Relaxed point defects in KInTe2 (I4/mcm)

Each is one defect in a periodic cell, named by the atoms that it adds and removes. Nearby atoms may have rearranged, and its site needn't be the most stable one. Unless it was free, the lattice is the bulk crystal's, which may come from another functional.

K in place of one Te atom (In12K13Te23, charge +2, atomic moments summing to 0.6 μB), relaxed in r2SCAN+rVV10:
48
Lattice="-8.6032 -8.6032 0 -8.6032 8.6032 0 -4.3016 4.3016 -10.9933" pbc="T T T"
Te -14.352 7.152 -10.991
Te -10.168 5.788 -10.934
Te -18.657 5.951 -10.946
K -12.821 -4.371 -9.173
K -17.264 0.129 -9.18
In -8.533 4.306 -9.185
In -17.089 4.366 -9.177
In -12.852 8.702 -9.165
K -8.353 0.021 -9.085
K -12.938 4.46 -9.091
In -13.796 -0.867 -8.449
Te -11.284 -1.441 -7.379
Te -10.107 2.791 -7.404
Te -11.293 7.112 -7.421
Te -14.395 1.603 -7.298
Te -5.753 1.597 -7.285
Te -18.626 2.893 -7.319
Te -7.062 5.809 -7.271
Te -15.569 5.926 -7.348
In -12.923 8.489 -5.576
K -12.807 -4.197 -5.501
In -8.495 -4.138 -5.538
K -17.165 0.056 -5.499
In -12.771 0.106 -5.471
K -8.508 0.096 -5.507
K -12.813 4.389 -5.505
In -8.705 4.296 -5.427
Te -14.336 -1.417 -3.677
Te -2.801 1.526 -3.735
Te -11.284 1.626 -3.677
Te -15.626 2.834 -3.695
Te -7.012 2.843 -3.714
Te -10.069 -2.668 -3.642
Te -5.816 -1.512 -3.585
Te -10.096 5.911 -3.581
In -9.506 -5.179 -2.571
K -8.593 0.235 -1.917
K -12.722 4.262 -1.921
K -17.087 -0.047 -1.822
In -12.839 0.117 -1.833
In -4.303 0.071 -1.812
In -8.512 4.347 -1.836
K -4.397 4.386 -1.831
Te -2.816 -1.562 -0.067
Te -11.262 -1.455 -0.062
Te -10.274 -5.955 -0.009
K -7.658 -3.466 -0.039
Te -7.014 5.899 -0.009

K in place of one In atom (In11K13Te24, charge -2), relaxed in r2SCAN+rVV10:
48
Lattice="-8.6032 -8.6032 0 -8.6032 8.6032 0 -4.3016 4.3016 -10.9933" pbc="T T T"
Te -18.72 5.82 -10.924
Te -10.137 5.83 -10.95
K -12.911 -4.19 -9.166
K -17.065 0.007 -9.174
K -12.884 0.004 -9.162
K -8.705 0.006 -9.16
K -12.915 4.166 -9.168
In -8.574 4.268 -9.188
In -12.93 8.639 -9.182
In -17.174 4.26 -9.146
Te -11.36 7.055 -7.464
Te -5.848 1.553 -7.353
Te -18.729 2.774 -7.322
Te -10.124 2.785 -7.325
Te -15.676 5.818 -7.334
Te -7.086 5.819 -7.332
Te -11.212 -1.701 -7.05
Te -14.59 1.668 -7
In -12.898 -0.026 -5.585
In -12.88 8.576 -5.586
K -12.865 -4.301 -5.472
K -17.223 0.019 -5.473
K -8.61 -0.041 -5.473
K -12.929 4.304 -5.474
In -8.629 4.331 -5.497
In -8.641 -4.259 -5.44
Te -5.796 -1.503 -3.75
Te -11.385 1.515 -3.665
Te -2.802 1.494 -3.749
Te -7.078 2.767 -3.722
Te -14.432 -1.523 -3.644
Te -15.732 2.823 -3.609
Te -10.132 5.827 -3.609
Te -10.115 -2.789 -3.534
K -17.19 0.042 -1.855
K -8.592 0.004 -1.857
In -4.333 0.029 -1.862
K -12.94 4.28 -1.856
K -4.306 4.282 -1.856
In -12.926 0.026 -1.844
In -8.577 4.267 -1.839
In -8.602 -4.304 -1.683
Te -10.32 -6.009 -0.262
Te -6.886 -2.579 -0.286
Te -2.768 -1.531 -0.072
Te -11.374 -1.53 -0.049
Te -10.129 2.777 -0.004
Te -7.078 5.828 -0.021

K in place of one In atom (In11K13Te24, charge -1, atomic moments summing to 0.6 μB), relaxed in r2SCAN+rVV10:
48
Lattice="-8.6032 -8.6032 0 -8.6032 8.6032 0 -4.3016 4.3016 -10.9933" pbc="T T T"
Te -10.128 5.828 -10.974
Te -18.742 5.842 -10.905
K -12.916 -4.238 -9.173
K -17.102 -0.008 -9.173
K -8.656 0.012 -9.179
K -12.897 4.214 -9.172
In -17.177 4.263 -9.165
In -8.575 4.27 -9.204
In -12.924 8.632 -9.196
K -12.86 0.01 -9.092
Te -11.361 7.054 -7.469
Te -5.841 1.542 -7.36
Te -15.673 5.824 -7.362
Te -18.73 2.767 -7.347
Te -10.13 2.777 -7.348
Te -7.085 5.821 -7.345
Te -11.22 -1.701 -6.878
Te -14.593 1.672 -6.909
In -12.877 8.573 -5.589
In -8.607 -4.292 -5.513
K -8.543 0.033 -5.483
K -4.334 4.238 -5.477
K -12.878 4.348 -5.484
In -8.633 4.325 -5.508
K -8.664 8.57 -5.478
In -12.926 -0.002 -5.445
Te -5.799 -1.51 -3.761
Te -2.795 1.496 -3.755
Te -10.125 -2.786 -3.696
Te -15.721 2.811 -3.688
Te -7.09 2.768 -3.721
Te -14.438 -1.53 -3.576
Te -11.379 1.525 -3.603
Te -10.13 5.821 -3.616
K -17.21 0.044 -1.856
K -8.596 0.013 -1.873
In -4.33 0.021 -1.884
K -12.941 4.292 -1.862
K -4.311 4.282 -1.863
In -12.922 0.027 -1.786
In -8.579 4.271 -1.836
In -8.605 -4.305 -1.713
Te -10.301 -5.964 -0.263
Te -6.927 -2.591 -0.308
Te -2.77 -1.531 -0.086
Te -11.353 -1.548 -0.023
Te -10.132 2.775 -0.01
Te -7.073 5.829 -0.024

In in place of one Te atom (In13K12Te23, charge +1), relaxed in r2SCAN+rVV10:
48
Lattice="-8.6032 -8.6032 0 -8.6032 8.6032 0 -4.3016 4.3016 -10.9933" pbc="T T T"
In -11.704 1.271 -10.984
Te -10.197 5.73 -10.952
Te -18.688 5.936 -10.946
K -12.942 -4.253 -9.182
K -17.18 0.007 -9.176
In -8.61 4.239 -9.156
In -17.11 4.334 -9.202
In -12.913 8.68 -9.167
K -8.472 -0.032 -9.066
K -12.97 4.354 -9.056
In -13.032 0.114 -8.818
Te -18.733 2.804 -7.468
Te -7.107 5.808 -7.36
Te -11.381 7.093 -7.403
Te -11.402 -1.551 -7.286
Te -5.817 1.557 -7.276
Te -10.154 2.748 -7.324
Te -15.648 5.853 -7.337
Te -14.559 1.562 -7.013
In -17.275 4.324 -5.617
K -8.607 0.007 -5.507
In -8.641 4.318 -5.499
K -4.307 4.299 -5.507
K -12.835 4.369 -5.497
K -8.723 8.49 -5.504
In -12.903 8.562 -5.515
In -12.882 -0.067 -5.381
Te -15.652 2.653 -3.973
Te -10.168 -2.799 -3.726
Te -5.861 -1.547 -3.679
Te -2.797 1.497 -3.673
Te -11.349 1.56 -3.67
Te -7.046 2.794 -3.737
Te -10.112 5.831 -3.602
Te -14.4 -1.53 -3.529
In -8.475 -4.389 -2.175
In -4.353 -0.004 -1.862
K -8.625 0.138 -1.947
K -12.869 4.248 -1.94
K -17.195 0.035 -1.836
In -12.857 0.089 -1.804
In -8.527 4.293 -1.842
K -4.258 4.256 -1.825
Te -2.865 -1.594 -0.065
Te -11.254 -1.498 -0.06
Te -9.923 -5.622 -0.003
Te -10.087 2.811 -0.007
Te -7.051 5.853 -0.01

In in place of one Te atom (In13K12Te23, charge +3), relaxed in r2SCAN+rVV10:
48
Lattice="-8.6032 -8.6032 0 -8.6032 8.6032 0 -4.3016 4.3016 -10.9933" pbc="T T T"
Te -14.402 7.153 -10.991
Te -11.307 10.158 -10.99
Te -10.131 5.829 -10.901
Te -18.679 5.898 -10.935
K -17.253 0.127 -9.155
K -4.183 4.166 -9.163
In -8.522 4.281 -9.194
In -12.879 8.677 -9.176
K -8.522 0.081 -9.139
In -17.136 4.392 -9.114
K -12.868 4.398 -9.102
In -13.561 -0.798 -8.548
Te -6.978 5.841 -7.396
Te -11.284 7.122 -7.413
Te -11.229 -1.524 -7.307
Te -14.367 1.539 -7.32
Te -5.742 1.599 -7.275
Te -18.615 2.878 -7.255
Te -10.048 2.854 -7.315
Te -15.56 5.942 -7.345
In -12.89 8.513 -5.606
K -12.794 -4.218 -5.483
K -17.155 -0.007 -5.516
In -12.733 0.086 -5.451
K -8.508 0.13 -5.485
In -17.016 4.434 -5.527
K -12.757 4.42 -5.502
In -8.613 4.378 -5.437
Te -15.534 2.677 -3.815
Te -14.305 -1.462 -3.699
Te -2.815 1.561 -3.651
Te -6.991 2.885 -3.726
Te -5.774 -1.446 -3.646
Te -11.289 1.639 -3.645
Te -10.087 5.905 -3.601
Te -9.944 -2.78 -3.454
In -9.314 -5.368 -2.589
In -12.89 0.139 -1.864
K -8.525 0.284 -1.887
K -12.906 4.338 -1.862
In -4.318 0.053 -1.769
In -8.535 4.333 -1.825
K -4.39 4.383 -1.818
K -8.442 8.44 -1.813
In -8.662 -3.044 -0.313
Te -2.773 -1.553 -0.076
Te -10.258 -5.95 -0.013
Te -11.333 -1.445 -0.049

In in place of one Te atom (In13K12Te23, charge -1), loosely relaxed in r2SCAN+rVV10:
48
Lattice="-8.6032 -8.6032 0 -8.6032 8.6032 0 -4.3016 4.3016 -10.9933" pbc="T T T"
Te -14.456 -1.605 -10.989
Te -10.146 5.929 -10.952
Te -18.661 5.851 -10.948
In -12.882 0.274 -9.338
K -12.95 -4.233 -9.172
K -17.117 0.008 -9.18
In -8.617 4.333 -9.181
In -12.913 8.7 -9.153
K -8.511 -0.071 -9.068
In -17.13 4.278 -9.143
K -12.986 4.364 -9.098
Te -11.401 -1.508 -7.427
Te -18.733 2.799 -7.358
Te -10.169 2.777 -7.385
Te -11.392 7.092 -7.408
Te -5.841 1.558 -7.272
Te -15.684 5.813 -7.269
Te -7.1 5.815 -7.322
Te -14.54 1.522 -7.225
In -12.927 -0.052 -5.588
K -12.788 -4.226 -5.488
K -8.702 -0.103 -5.499
K -12.943 4.265 -5.525
In -8.665 4.303 -5.523
In -12.938 8.538 -5.493
K -8.674 8.54 -5.524
In -8.631 -4.334 -5.418
Te -15.655 2.583 -3.853
Te -11.38 1.505 -3.746
Te -2.81 1.487 -3.688
Te -7.057 2.802 -3.743
Te -14.382 -1.552 -3.639
Te -5.882 -1.54 -3.622
Te -10.158 5.812 -3.619
Te -10.02 -2.847 -3.499
K -12.918 4.179 -1.955
In -12.881 0.036 -1.861
K -8.644 0.199 -1.922
In -8.539 4.317 -1.858
K -12.798 -4.328 -1.825
K -17.228 0.037 -1.847
In -4.386 0.058 -1.83
In -8.22 -4.45 -1.667
In -6.893 -2.338 -0.111
Te -2.914 -1.595 -0.053
Te -11.287 -1.488 -0.06
Te -10.105 2.845 -0.004
Te -7.066 5.874 -0.015

In in place of one Te atom (In13K12Te23, charge +2, atomic moments summing to 0.6 μB), loosely relaxed in r2SCAN+rVV10:
48
Lattice="-8.6032 -8.6032 0 -8.6032 8.6032 0 -4.3016 4.3016 -10.9933" pbc="T T T"
Te -18.665 5.886 -10.965
In -12.857 1.347 -10.377
In -8.582 4.246 -9.277
K -8.502 0.036 -9.152
K -4.256 4.143 -9.243
K -8.692 8.649 -9.226
In -12.887 8.688 -9.181
In -17.132 4.345 -9.147
K -12.931 4.6 -9.088
In -13.783 -0.976 -8.482
Te -11.32 -1.559 -7.374
Te -18.68 2.793 -7.381
Te -10.125 2.818 -7.393
Te -7.089 5.747 -7.383
Te -11.328 7.143 -7.391
Te -14.438 1.489 -7.256
Te -5.789 1.562 -7.287
Te -15.666 5.885 -7.317
K -12.81 -4.298 -5.51
In -8.603 -4.275 -5.532
In -12.723 0.044 -5.456
K -8.535 0.033 -5.508
K -12.833 4.401 -5.514
In -12.854 8.607 -5.514
K -8.627 8.555 -5.525
In -8.706 4.26 -5.432
Te -15.571 2.678 -3.911
Te -14.303 -1.481 -3.686
Te -5.805 -1.514 -3.675
Te -2.727 1.548 -3.699
Te -11.266 1.613 -3.67
Te -7.008 2.826 -3.75
Te -10.043 -2.758 -3.626
Te -10.082 5.878 -3.611
In -8.267 -4.301 -2.015
K -12.867 -4.265 -1.89
K -17.103 0.03 -1.898
In -12.86 0.123 -1.873
K -8.533 0.118 -1.904
In -4.288 0.057 -1.899
K -12.867 4.298 -1.905
In -8.511 4.31 -1.847
Te -10.092 -5.787 -0.148
Te -2.784 -1.553 -0.125
Te -11.289 -1.471 -0.047
Te -5.827 1.511 -0.003
Te -10.088 2.843 -0.03
Te -7.014 5.858 -0.041

In in place of one K atom (In13K11Te24, charge +2), loosely relaxed in r2SCAN+rVV10:
48
Lattice="-8.6032 -8.6032 0 -8.6032 8.6032 0 -4.3016 4.3016 -10.9933" pbc="T T T"
Te -18.724 5.788 -10.957
Te -14.373 -1.653 -10.906
Te -10.199 5.902 -10.948
Te -11.55 10.307 -10.832
K -8.637 -0.074 -9.161
In -5.003 4.037 -9.211
In -17.194 4.271 -9.154
K -12.958 4.263 -9.158
In -8.795 4.253 -9.172
In -12.927 0.034 -9.139
K -17.195 0.076 -9.132
In -12.975 8.539 -9.147
Te -7.071 5.723 -7.46
Te -11.442 -1.637 -7.435
Te -11.354 7.092 -7.375
Te -14.421 1.498 -7.255
Te -5.821 1.576 -7.33
Te -10.172 2.721 -7.287
Te -18.752 2.815 -7.304
Te -15.669 5.818 -7.313
K -12.853 -4.26 -5.504
In -8.629 -4.286 -5.467
In -12.852 -0.086 -5.498
K -8.649 -0.089 -5.481
K -17.169 0.004 -5.49
K -12.886 4.312 -5.483
In -8.615 4.276 -5.498
In -12.793 8.637 -5.485
Te -5.771 -1.453 -3.666
Te -11.341 1.478 -3.691
Te -15.636 2.753 -3.735
Te -7.047 2.832 -3.666
Te -10.098 5.86 -3.674
Te -14.423 -1.533 -3.649
Te -2.725 1.585 -3.649
Te -10.108 -2.827 -3.543
K -17.137 0.037 -1.857
K -12.915 4.251 -1.865
In -8.531 -4.418 -1.822
K -12.924 -4.237 -1.82
In -12.905 0.018 -1.835
K -8.595 -0.007 -1.825
In -4.345 0.162 -1.845
In -8.577 4.373 -1.819
Te -7.07 -2.819 -0.001
Te -11.36 -1.541 -0.024
Te -2.873 -1.505 -0.021
Te -10.132 2.791 -0.041

In in place of one K atom (In13K11Te24, charge +1, atomic moments summing to 0.6 μB), relaxed in r2SCAN+rVV10:
48
Lattice="-8.6032 -8.6032 0 -8.6032 8.6032 0 -4.3016 4.3016 -10.9933" pbc="T T T"
Te -11.42 10.149 -10.955
Te -14.421 -1.587 -10.936
Te -18.765 5.796 -10.915
Te -10.153 5.812 -10.932
K -8.599 0.013 -9.168
In -12.974 0.058 -9.156
In -17.168 4.264 -9.158
K -12.937 4.289 -9.153
In -8.58 4.254 -9.169
In -12.822 -4.187 -9.149
In -12.977 8.633 -9.15
K -8.615 8.616 -9.14
Te -11.426 -1.571 -7.431
Te -7.061 5.797 -7.367
Te -11.397 7.097 -7.382
Te -14.457 1.518 -7.253
Te -5.836 1.562 -7.286
Te -18.786 2.822 -7.344
Te -10.148 2.78 -7.324
Te -15.699 5.818 -7.315
In -8.667 -4.271 -5.478
In -12.913 -0.077 -5.493
K -8.642 -0.032 -5.491
K -12.888 4.305 -5.492
In -8.634 4.332 -5.505
K -4.297 4.292 -5.498
In -12.897 8.588 -5.495
K -8.654 8.583 -5.487
Te -14.464 -1.557 -3.65
Te -5.839 -1.525 -3.664
Te -11.411 1.481 -3.671
Te -2.782 1.506 -3.656
Te -15.693 2.756 -3.74
Te -7.09 2.779 -3.712
Te -10.162 -2.809 -3.569
Te -10.142 5.818 -3.619
In -8.582 -4.384 -1.829
In -12.965 -0.009 -1.829
K -8.601 0 -1.819
In -4.343 0.013 -1.824
K -12.939 4.28 -1.838
In -8.585 4.281 -1.829
K -4.343 4.261 -1.826
K -8.603 8.599 -1.829
Te -7.099 -2.806 -0.006
Te -11.387 -1.547 -0.049
Te -2.758 -1.513 -0.047
Te -10.157 2.792 -0.001

One K vacancy (In32K31Te64, charge -1), relaxed in r2SCAN+rVV10:
127
Lattice="-17.2065 0 0 0 -17.2065 0 -8.6032 -8.6032 14.6578" pbc="T T T"
Te -5.828 -15.694 0.008
Te -14.398 -15.646 0.012
Te -10.12 -14.416 0
Te -1.562 -14.4 0.013
Te -14.419 -7.086 -0.001
Te -5.832 -7.082 0.001
Te -1.51 -5.828 0.002
Te -15.646 -2.805 0.012
Te -2.808 -1.56 0.011
In -12.932 -17.206 1.831
K -8.592 -17.195 1.842
In -4.269 -17.207 1.836
In -17.209 -12.931 1.831
K -12.908 -12.907 1.836
In -8.602 -12.897 1.834
K -4.315 -12.906 1.837
K -17.196 -8.589 1.834
In -12.898 -8.601 1.834
K -8.594 -8.592 1.838
In -4.305 -8.601 1.834
In -17.205 -4.269 1.833
K -12.904 -4.317 1.838
In -8.603 -4.307 1.832
K -4.314 -4.318 1.837
Te -14.4 -18.767 3.649
Te -15.646 -14.395 3.648
Te -5.829 -18.722 3.665
Te -11.38 -15.69 3.668
Te -2.804 -15.647 3.655
Te -7.085 -14.418 3.668
Te -18.721 -11.373 3.665
Te -10.122 -11.371 3.671
Te -14.42 -10.121 3.667
Te -5.83 -10.124 3.669
Te -11.374 -7.082 3.674
Te -2.785 -7.083 3.671
Te -15.694 -5.831 3.66
Te -7.083 -5.833 3.665
Te -18.767 -2.807 3.654
Te -10.118 -2.788 3.672
K -17.206 -17.208 5.125
In -12.899 -17.249 5.477
K -8.613 -17.216 5.497
In -4.308 -17.169 5.478
In -17.167 -12.894 5.474
K -12.895 -12.895 5.498
In -8.605 -12.899 5.505
K -4.291 -12.89 5.491
K -17.218 -8.615 5.498
In -12.902 -8.604 5.506
K -8.61 -8.611 5.525
In -4.307 -8.602 5.505
In -17.245 -4.309 5.476
K -12.902 -4.296 5.492
In -8.602 -4.31 5.505
K -4.293 -4.293 5.496
Te -15.697 -19.987 7.293
Te -7.077 -19.994 7.334
Te -19.988 -18.715 7.297
Te -11.371 -18.735 7.34
Te -14.421 -15.696 7.297
Te -5.837 -15.678 7.342
Te -18.714 -14.421 7.29
Te -10.127 -14.422 7.337
Te -15.676 -11.371 7.338
Te -7.087 -11.376 7.341
Te -19.994 -10.133 7.332
Te -11.378 -10.122 7.341
Te -14.42 -7.076 7.34
Te -5.833 -7.089 7.346
Te -18.737 -5.833 7.338
Te -10.122 -5.83 7.342
In -17.197 -21.503 9.143
In -21.503 -17.213 9.146
K -17.2 -17.199 9.051
In -12.91 -17.198 9.146
In -17.216 -12.909 9.144
K -21.513 -21.518 9.166
K -12.912 -21.517 9.167
In -8.595 -21.514 9.177
K -8.594 -17.196 9.166
K -21.518 -12.916 9.164
K -12.914 -12.911 9.165
In -8.612 -12.898 9.178
In -21.513 -8.614 9.176
K -17.198 -8.594 9.167
In -12.898 -8.594 9.179
K -8.601 -8.597 9.272
Te -15.68 -23.022 10.984
Te -7.093 -23.027 11.024
Te -18.724 -19.983 10.981
Te -10.133 -19.972 10.983
Te -23.028 -18.731 10.987
Te -14.434 -18.724 10.983
Te -19.978 -15.689 10.981
Te -11.387 -15.681 10.988
Te -15.691 -14.436 10.975
Te -7.072 -14.439 10.978
Te -18.734 -11.391 10.991
Te -10.112 -11.384 11.029
Te -23.027 -10.115 11.028
Te -14.434 -10.133 10.985
Te -19.976 -7.075 10.984
Te -11.384 -7.091 11.027
K -21.502 -21.496 12.816
In -17.206 -21.503 12.819
K -12.899 -21.504 12.826
In -8.645 -21.504 12.842
In -21.503 -17.206 12.818
K -17.218 -17.218 12.796
In -12.912 -17.204 12.818
K -8.613 -17.216 12.817
K -21.494 -12.893 12.821
In -17.206 -12.912 12.818
K -12.896 -12.899 12.82
In -8.562 -12.911 12.844
In -21.5 -8.567 12.845
K -17.215 -8.613 12.815
In -12.91 -8.639 12.846
K -8.606 -8.606 13.202
Te -24.299 -19.981 14.652
Te -15.685 -19.977 14.653
Te -19.981 -18.727 14.652
Te -11.39 -18.721 14.652
Te -18.729 -14.434 14.654
Te -15.688 -11.393 14.652
Te -19.976 -10.116 14.655
